Relaxed structures from a DFT study of a single H adatom on Ni(111)

They can include metastable forms and reference structures, such as a clean host or a free molecule. Learned potentials proposed many of the starting structures, and made any amorphous part.

A clean slab (Ni64, net moment 51.4 μB), relaxed in r2SCAN+rVV10 with the first 32 atoms held:
64
Lattice="9.8031 0 0 4.9015 8.4897 0 0 0 21.5" pbc="T T F"
Ni 1.225 0.708 2
Ni 3.676 0.708 2
Ni 6.127 0.708 2
Ni 8.578 0.708 2
Ni 2.451 2.83 2
Ni 4.902 2.83 2
Ni 7.352 2.83 2
Ni 9.803 2.83 2
Ni 3.676 4.952 2
Ni 6.127 4.952 2
Ni 8.578 4.952 2
Ni 11.028 4.952 2
Ni 4.902 7.075 2
Ni 7.352 7.075 2
Ni 9.803 7.075 2
Ni 12.254 7.075 2
Ni 2.451 1.415 4.001
Ni 4.902 1.415 4.001
Ni 7.352 1.415 4.001
Ni 9.803 1.415 4.001
Ni 3.676 3.537 4.001
Ni 6.127 3.537 4.001
Ni 8.578 3.537 4.001
Ni 11.028 3.537 4.001
Ni 4.901 5.66 4.001
Ni 7.352 5.66 4.001
Ni 9.803 5.66 4.001
Ni 12.254 5.66 4.001
Ni 6.127 7.782 4.001
Ni 8.578 7.782 4.001
Ni 11.028 7.782 4.001
Ni 13.479 7.782 4.001
Ni 0 0 5.995
Ni 2.451 0 5.995
Ni 4.902 0 5.995
Ni 7.352 0 5.995
Ni 1.225 2.122 5.995
Ni 3.676 2.122 5.995
Ni 6.127 2.122 5.995
Ni 8.578 2.122 5.995
Ni 2.451 4.245 5.995
Ni 4.902 4.245 5.995
Ni 7.352 4.245 5.995
Ni 9.803 4.245 5.995
Ni 3.676 6.367 5.995
Ni 6.127 6.367 5.995
Ni 8.578 6.367 5.995
Ni 11.028 6.367 5.995
Ni 1.225 0.708 7.979
Ni 3.676 0.708 7.979
Ni 6.127 0.708 7.979
Ni 8.578 0.708 7.979
Ni 2.451 2.83 7.979
Ni 4.902 2.83 7.979
Ni 7.352 2.83 7.979
Ni 9.803 2.83 7.979
Ni 3.676 4.952 7.979
Ni 6.127 4.952 7.979
Ni 8.578 4.952 7.979
Ni 11.028 4.952 7.979
Ni 4.902 7.075 7.979
Ni 7.352 7.075 7.979
Ni 9.803 7.075 7.979
Ni 12.254 7.075 7.979

A clean slab (Ni64, net moment 44.3 μB), relaxed in RPBE with the first 32 atoms held:
64
Lattice="10.0511 0 0 5.0255 8.7045 0 0 0 22.0439" pbc="T T F"
Ni 1.256 0.725 2.051
Ni 3.769 0.725 2.051
Ni 6.282 0.725 2.051
Ni 8.795 0.725 2.051
Ni 2.513 2.901 2.051
Ni 5.026 2.901 2.051
Ni 7.538 2.901 2.051
Ni 10.051 2.901 2.051
Ni 3.769 5.078 2.051
Ni 6.282 5.078 2.051
Ni 8.795 5.078 2.051
Ni 11.307 5.078 2.051
Ni 5.026 7.254 2.051
Ni 7.538 7.254 2.051
Ni 10.051 7.254 2.051
Ni 12.564 7.254 2.051
Ni 2.513 1.451 4.102
Ni 5.026 1.451 4.102
Ni 7.538 1.451 4.102
Ni 10.051 1.451 4.102
Ni 3.769 3.627 4.102
Ni 6.282 3.627 4.102
Ni 8.795 3.627 4.102
Ni 11.307 3.627 4.102
Ni 5.026 5.803 4.102
Ni 7.538 5.803 4.102
Ni 10.051 5.803 4.102
Ni 12.564 5.803 4.102
Ni 6.282 7.979 4.102
Ni 8.795 7.979 4.102
Ni 11.307 7.979 4.102
Ni 13.82 7.979 4.102
Ni 0 0 6.142
Ni 2.513 0 6.142
Ni 5.026 0 6.142
Ni 7.538 0 6.142
Ni 1.256 2.176 6.142
Ni 3.769 2.176 6.142
Ni 6.282 2.176 6.142
Ni 8.795 2.176 6.142
Ni 2.513 4.352 6.142
Ni 5.026 4.352 6.142
Ni 7.538 4.352 6.142
Ni 10.051 4.352 6.142
Ni 3.769 6.528 6.142
Ni 6.282 6.528 6.142
Ni 8.795 6.528 6.142
Ni 11.307 6.528 6.142
Ni 1.256 0.725 8.166
Ni 3.769 0.725 8.166
Ni 6.282 0.725 8.166
Ni 8.795 0.725 8.166
Ni 2.513 2.901 8.166
Ni 5.026 2.901 8.166
Ni 7.538 2.901 8.166
Ni 10.051 2.901 8.166
Ni 3.769 5.078 8.166
Ni 6.282 5.078 8.166
Ni 8.795 5.078 8.166
Ni 11.307 5.078 8.166
Ni 5.026 7.254 8.166
Ni 7.538 7.254 8.166
Ni 10.051 7.254 8.166
Ni 12.564 7.254 8.166
